Relaxed structures from a DFT study of the gas-phase protolysis Al(CH3)2Cl + HCOOH → Al(HCOO)(CH3)Cl + CH4

They can include metastable forms and fragments. Learned potentials proposed many of the starting structures.

A free molecule (1 Al, 2 C, 1 Cl, 4 H and 2 O atoms, singlet), relaxed in ωB97X-D3(BJ):
10
pbc="F F F"
Al 0.065 -0.641 -0.047
C -1.026 0.298 -1.33
H -0.645 0.152 -2.354
H -1.053 1.382 -1.131
H -2.063 -0.074 -1.314
Cl 0.347 -2.721 -0.104
O -0.056 -0.028 1.763
C 1.119 0.426 1.61
H 1.634 0.964 2.423
O 1.679 0.242 0.486
